Relaxed surfaces of CsBa3F4CN5 (Cmme)

Miller indices refer to the conventional cell with roughly a = 8.9 Å, b = 8.7 Å, c = 13.7 Å. A slab's termination, or an adsorbate's site, needn't be the most stable one. Unless it was free, the lattice is the bulk crystal's, which may come from another functional.

A (001) slab (6 Ba, 2 C, 2 Cs, 8 F and 10 N atoms), relaxed in r2SCAN+rVV10:
28
Lattice="6.1744 0 0 -0.0991 6.1736 0 0 0 30.2058" pbc="T T F"
Cs 4.606 1.543 8.487
N 3.757 3.769 10.369
N 4.556 4.63 10.371
N 5.355 5.491 10.369
N 2.471 0.755 10.494
C 1.519 1.543 10.489
N 0.567 2.331 10.494
Ba 1.469 4.63 11.938
Ba 4.606 1.543 12.159
F 3.023 3.112 13.536
F -0.085 6.149 13.536
F 6.108 3.152 13.602
F 3.005 6.108 13.602
Ba 1.519 1.543 15.061
Ba 4.556 4.63 15.144
F 3.071 0.066 16.604
F -0.033 3.021 16.604
F 6.16 0.025 16.669
F 3.052 3.062 16.669
Ba 1.469 4.63 18.046
Ba 4.606 1.543 18.268
N 5.509 3.842 19.712
C 4.556 4.63 19.717
N 3.604 5.418 19.712
N 0.72 0.682 19.837
N 1.519 1.543 19.835
N 2.318 2.404 19.837
Cs 1.469 4.63 21.718

A (001) slab (6 Ba, 2 C, 2 Cs, 8 F and 10 N atoms), relaxed in r2SCAN+rVV10 with the first 14 atoms held:
28
Lattice="6.1744 0 0 -0.0991 6.1736 0 0 0 30.1051" pbc="T T F"
Ba 1.519 1.543 12.774
Ba 4.556 4.63 12.858
F 3.046 0.041 14.317
F -0.008 3.046 14.317
F 0.005 0.005 14.381
F 3.032 3.082 14.381
Ba 4.606 1.543 15.867
Ba 1.469 4.63 15.867
N 5.438 3.763 17.44
C 4.556 4.63 17.443
N 3.675 5.498 17.44
N 0.695 0.706 17.545
N 1.519 1.543 17.544
N 2.343 2.381 17.545
N 2.398 0.678 8.492
C 1.519 1.543 8.471
N 0.639 2.409 8.492
Ba 4.606 1.543 9.757
Ba 1.469 4.63 9.757
F 3.072 3.121 11.179
F 6.041 6.139 11.179
F 6.073 3.137 11.376
F 3.039 6.123 11.376
Cs 4.606 1.543 19.744
Cs 1.469 4.63 19.744
N 3.73 3.791 21.52
N 4.556 4.63 21.525
N 5.382 5.469 21.52

A (203) slab (24 Ba, 8 C, 8 Cs, 32 F and 40 N atoms), relaxed in r2SCAN+rVV10:
112
Lattice="8.6615 0 0 -4.3308 19.117 0 0 0 28.0891" pbc="T T F"
F -0.034 3.807 8.282
F 4.364 3.807 8.282
F 6.496 7.542 8.588
N 2.165 18.744 8.608
F 2.165 7.397 8.767
Ba -0.13 1.3 8.873
Ba 4.461 1.3 8.873
N -3.342 17.773 9.127
N -2.165 17.775 9.131
N -0.989 17.773 9.127
N -2.165 11.348 9.176
N -0.987 11.352 9.178
N 5.318 11.352 9.178
Ba 2.165 4.929 9.266
Ba 6.496 5.069 9.318
Cs 0.036 14.438 9.303
Cs 4.295 14.438 9.303
C 2.165 17.759 9.355
F 2.165 2.168 9.747
Ba 0.006 8.663 9.697
Ba 4.324 8.663 9.697
F 6.496 2.459 9.885
N 2.165 10.219 10.119
C 2.165 11.459 10.077
N 2.165 12.678 10.141
N 2.165 16.799 10.127
F 0.011 6.072 10.365
F 4.32 6.072 10.365
F -0.013 0.863 11.385
F 4.344 0.863 11.385
N 6.496 9.08 11.476
N -2.165 15.552 11.455
F 2.165 4.533 11.808
F 6.496 4.526 11.921
Ba -0.011 17.329 11.891
Ba 4.341 17.329 11.891
C 6.496 8.281 12.418
Cs 0.017 11.528 12.378
Cs 4.314 11.528 12.378
C -2.165 14.738 12.39
N 0.992 14.7 12.421
N 2.165 14.699 12.42
N 3.338 14.7 12.421
Ba 2.165 1.983 12.503
Ba 6.496 1.964 12.522
N 0.99 8.374 12.51
N 2.165 8.371 12.511
N 3.34 8.374 12.51
Ba -0.003 5.704 12.986
Ba 4.334 5.704 12.986
F 2.165 18.442 12.988
F -2.165 18.509 12.954
N -2.165 13.933 13.325
N 6.496 7.47 13.354
F 0.011 3.07 13.565
F 4.32 3.07 13.565
F -0.011 16.928 14.524
F 4.342 16.928 14.524
N 2.165 12.528 14.735
N 2.165 6.065 14.764
F 2.165 1.489 15.135
F 6.496 1.556 15.101
Ba 0.003 14.295 15.103
Ba 4.328 14.295 15.103
N -2.165 11.628 15.578
N -0.99 11.624 15.579
N 5.321 11.624 15.579
Ba -2.165 18.015 15.586
Ba 2.165 18.035 15.567
N -0.992 5.298 15.668
C 2.165 5.26 15.699
N 5.323 5.298 15.668
N 6.496 5.299 15.669
Cs -0.017 8.471 15.711
Cs 4.348 8.471 15.711
C 2.165 11.718 15.671
Ba 0.011 2.669 16.198
Ba 4.32 2.669 16.198
F 2.165 15.472 16.169
F -2.165 15.465 16.281
N 2.165 4.447 16.634
N 2.165 10.918 16.613
F 4.344 0.018 16.704
F 8.648 0.018 16.704
F -0.011 13.927 17.724
F 4.342 13.927 17.724
N 6.496 7.32 17.948
N 6.496 3.199 17.963
C 6.496 8.539 18.013
N -2.165 9.779 17.97
F 2.165 17.539 18.204
F -2.165 17.83 18.342
Ba -0.006 11.335 18.392
Ba 4.337 11.335 18.392
C 6.496 2.239 18.734
Cs -0.036 5.56 18.786
Cs 4.367 5.56 18.786
Ba 2.165 14.93 18.771
Ba -2.165 15.07 18.823
N 0.987 8.646 18.911
N 2.165 8.65 18.913
N 3.343 8.646 18.911
N 0.989 2.225 18.962
N 2.165 2.224 18.958
N 3.342 2.225 18.962
Ba 0.13 18.698 19.216
Ba 4.2 18.698 19.216
F -2.165 12.601 19.322
N 6.496 1.254 19.482
F 2.165 12.457 19.501
F 0.034 16.192 19.807
F 4.297 16.192 19.807

A (023) slab (24 Ba, 8 C, 8 Cs, 32 F and 40 N atoms), relaxed in r2SCAN+rVV10:
112
Lattice="8.8017 0 0 4.4008 18.9724 0 0 0 27.9025" pbc="T T F"
N 4.401 17.109 8.178
F 2.222 2.39 8.264
F 6.58 2.39 8.264
N 4.401 11.029 8.559
F 4.401 6.129 8.753
F 8.802 6.145 8.801
Ba 6.58 18.838 8.856
Ba 11.024 18.838 8.856
N 4.401 16.244 8.978
Ba 8.802 3.591 9.216
Cs 6.712 12.839 9.189
Cs 10.892 12.839 9.189
Ba 4.401 3.609 9.254
N 4.401 10.097 9.257
N 7.567 16.343 9.258
C 8.802 16.337 9.253
N 10.037 16.343 9.258
N 7.565 9.88 9.522
C 8.802 9.885 9.511
N 10.038 9.88 9.522
F 4.401 0.874 9.722
Ba 2.211 7.31 9.691
Ba 6.59 7.31 9.691
F 8.802 0.915 9.776
N 4.401 15.388 9.781
N 4.401 9.152 9.972
F 2.158 4.618 10.265
F 6.643 4.618 10.265
N 8.802 13.941 11.409
F 6.535 18.513 11.376
F 11.068 18.513 11.376
N 8.802 7.749 11.632
F 4.401 3.182 11.833
F 8.802 3.208 11.834
Ba 6.585 15.823 11.804
Ba 11.018 15.823 11.804
N 3.164 6.897 12.317
C 4.401 6.9 12.318
N 5.637 6.897 12.317
N 8.802 13.149 12.279
N 3.164 13.241 12.311
C 4.401 13.237 12.306
N 5.638 13.241 12.311
Ba 4.401 0.57 12.408
Cs 6.542 10.027 12.397
Cs 11.061 10.027 12.397
Ba 8.802 0.653 12.475
N 8.802 6.927 12.465
F 8.802 16.928 12.848
F 4.401 16.953 12.826
Ba 2.205 4.313 12.895
Ba 6.597 4.313 12.895
N 8.802 12.357 13.145
N 8.802 6.106 13.311
F 2.261 1.69 13.444
F 6.541 1.69 13.444
F 6.662 15.495 14.458
F 10.942 15.495 14.458
N 4.401 11.079 14.591
N 4.401 4.828 14.758
Ba 6.605 12.872 15.007
Ba 10.998 12.872 15.007
F 8.802 0.232 15.076
F 4.401 0.257 15.055
N 4.401 10.258 15.437
Ba 4.401 16.532 15.427
Cs 2.142 7.158 15.505
Cs 6.66 7.158 15.505
Ba 8.802 16.615 15.494
N 1.237 3.944 15.592
N 7.565 3.944 15.592
C 8.802 3.948 15.596
N 4.401 4.036 15.623
N 7.565 10.288 15.585
C 8.802 10.285 15.585
N 10.038 10.288 15.585
Ba 2.185 1.362 16.099
Ba 6.617 1.362 16.099
F 4.401 13.977 16.068
F 8.802 14.003 16.069
N 4.401 9.436 16.271
N 4.401 3.244 16.493
F 6.535 17.644 16.526
F 11.068 17.644 16.526
F 6.559 12.567 17.637
F 11.044 12.567 17.637
N 8.802 8.033 17.93
N 8.802 1.797 18.121
F 4.401 16.27 18.127
Ba 6.612 9.875 18.212
Ba 10.991 9.875 18.212
F 8.802 16.311 18.18
N 3.164 7.305 18.381
C 4.401 7.3 18.392
N 5.637 7.305 18.381
N 3.166 0.842 18.644
C 4.401 0.848 18.65
N 5.636 0.842 18.644
N 8.802 7.088 18.645
Ba 8.802 13.576 18.648
Cs 2.311 4.346 18.714
Cs 6.491 4.346 18.714
Ba 4.401 13.594 18.686
N 8.802 0.941 18.925
Ba 6.58 17.32 19.047
Ba 11.024 17.32 19.047
F 4.401 11.04 19.101
F 8.802 11.056 19.15
N 8.802 6.156 19.343
F 6.623 14.795 19.639
F 10.98 14.795 19.639
N 8.802 0.076 19.724

A (113) slab (18 Ba, 6 C, 6 Cs, 24 F and 30 N atoms), relaxed in r2SCAN+rVV10:
84
Lattice="6.1744 0 0 0.2973 23.1121 0 0 0 26.8092" pbc="T T F"
N 2.528 19.313 8.352
Ba 1.882 21.896 8.379
N 1.131 11.867 8.531
F 0.055 0.8 8.623
F 3.015 0.832 8.599
Cs 1.708 14.832 8.64
N 1.697 10.872 8.789
C 1.7 18.539 8.844
Ba 1.513 2.956 9.012
N 2.285 9.886 9.057
F 2.97 5.002 9.226
F 0.09 5.075 9.276
N 0.874 17.777 9.356
Ba 1.572 7.207 9.549
Ba 4.773 19.218 10.021
N 3.933 16.506 10.069
F 6.384 21.373 10.231
N 5.598 8.649 10.416
Cs 4.734 11.619 10.407
F 3.371 21.508 10.387
N 4.773 15.782 10.455
Ba 4.601 0.537 10.698
C 4.622 8.044 10.843
N 5.613 15.054 10.839
F 6.204 2.616 11.033
F 3.024 2.622 11.091
Ba 4.601 4.779 11.261
N 3.644 7.416 11.289
N 2.496 14.088 11.757
Ba 1.651 16.776 11.882
F 3.246 18.908 12.143
N 0.708 6.356 12.183
F 6.252 18.934 12.221
C 1.633 13.394 12.317
Cs 1.596 9.56 12.455
Ba 1.72 21.05 12.471
N 1.52 5.688 12.705
F 2.965 0.063 12.819
F 6.116 0.117 12.854
N 0.774 12.716 12.888
N 2.336 5.024 13.229
Ba 1.49 2.285 13.276
Ba 4.684 14.256 13.533
N 3.839 11.517 13.58
N 5.401 3.825 13.922
F 6.233 16.424 13.955
F 3.209 16.478 13.99
N 4.655 10.854 14.104
Ba 4.752 18.603 14.338
Cs 4.578 6.982 14.354
C 4.541 3.147 14.492
N 5.466 10.185 14.626
F 6.394 20.719 14.589
F 3.226 20.745 14.666
Ba 4.821 22.877 14.928
N 3.679 2.453 15.052
N 2.53 9.125 15.52
Ba 1.574 11.762 15.548
F 3.151 13.919 15.718
F 6.145 13.926 15.776
N 0.562 1.487 15.97
C 1.553 8.497 15.966
Ba 1.573 16.005 16.111
N 1.401 0.76 16.355
Cs 1.44 4.922 16.402
N 0.576 7.892 16.393
F 3.101 18.145 16.422
F 6.262 18.281 16.578
N 2.242 0.035 16.74
Ba 1.699 20.435 16.789
Ba 4.602 9.334 17.26
F 6.084 11.466 17.534
N 5.598 21.876 17.454
F 3.204 11.539 17.583
N 3.889 6.655 17.752
Ba 4.662 13.586 17.797
N 4.478 5.67 18.02
C 4.772 21.115 17.965
Cs 4.467 1.709 18.169
F 3.159 15.709 18.21
F 6.12 15.742 18.186
N 5.044 4.674 18.278
Ba 4.59 17.757 18.431
N 3.943 20.34 18.457

A (001) slab (12 Ba, 4 C, 4 Cs, 16 F and 20 N atoms), relaxed in r2SCAN+rVV10 with the first 30 atoms held:
56
Lattice="6.1744 0 0 -0.0991 6.1736 0 0 0 44.0317" pbc="T T F"
Ba 1.519 1.543 15.061
Ba 4.556 4.63 15.145
F 3.046 0.041 16.603
F -0.008 3.046 16.603
F 0.005 0.005 16.667
F 3.032 3.082 16.667
Ba 4.606 1.543 18.154
Ba 1.469 4.63 18.154
N 5.438 3.763 19.726
C 4.556 4.63 19.729
N 3.675 5.498 19.726
N 0.695 0.706 19.832
N 1.519 1.543 19.83
N 2.343 2.381 19.832
Cs 4.606 1.543 22.016
Cs 1.469 4.63 22.016
N 3.732 3.793 24.2
N 4.556 4.63 24.202
N 5.381 5.468 24.2
N 2.4 0.676 24.306
C 1.519 1.543 24.302
N 0.637 2.411 24.306
Ba 4.606 1.543 25.878
Ba 1.469 4.63 25.878
F 3.043 3.092 27.364
F 6.084 3.127 27.429
F 3.029 6.133 27.429
F 6.07 6.168 27.364
Ba 1.519 1.543 28.887
Ba 4.556 4.63 28.971
Cs 4.606 1.543 8.487
N 3.757 3.769 10.369
N 4.556 4.63 10.371
N 5.355 5.491 10.369
N 2.471 0.755 10.494
C 1.519 1.543 10.489
N 0.567 2.331 10.494
Ba 1.469 4.63 11.938
Ba 4.606 1.543 12.159
F 3.023 3.112 13.536
F -0.085 6.149 13.536
F 6.108 3.152 13.602
F 3.005 6.108 13.602
F 3.071 0.066 30.43
F -0.033 3.021 30.43
F 6.16 0.025 30.495
F 3.052 3.062 30.495
Ba 1.469 4.63 31.872
Ba 4.606 1.543 32.093
N 5.509 3.842 33.538
C 4.556 4.63 33.543
N 3.604 5.418 33.538
N 0.72 0.682 33.663
N 1.519 1.543 33.66
N 2.318 2.404 33.663
Cs 1.469 4.63 35.544
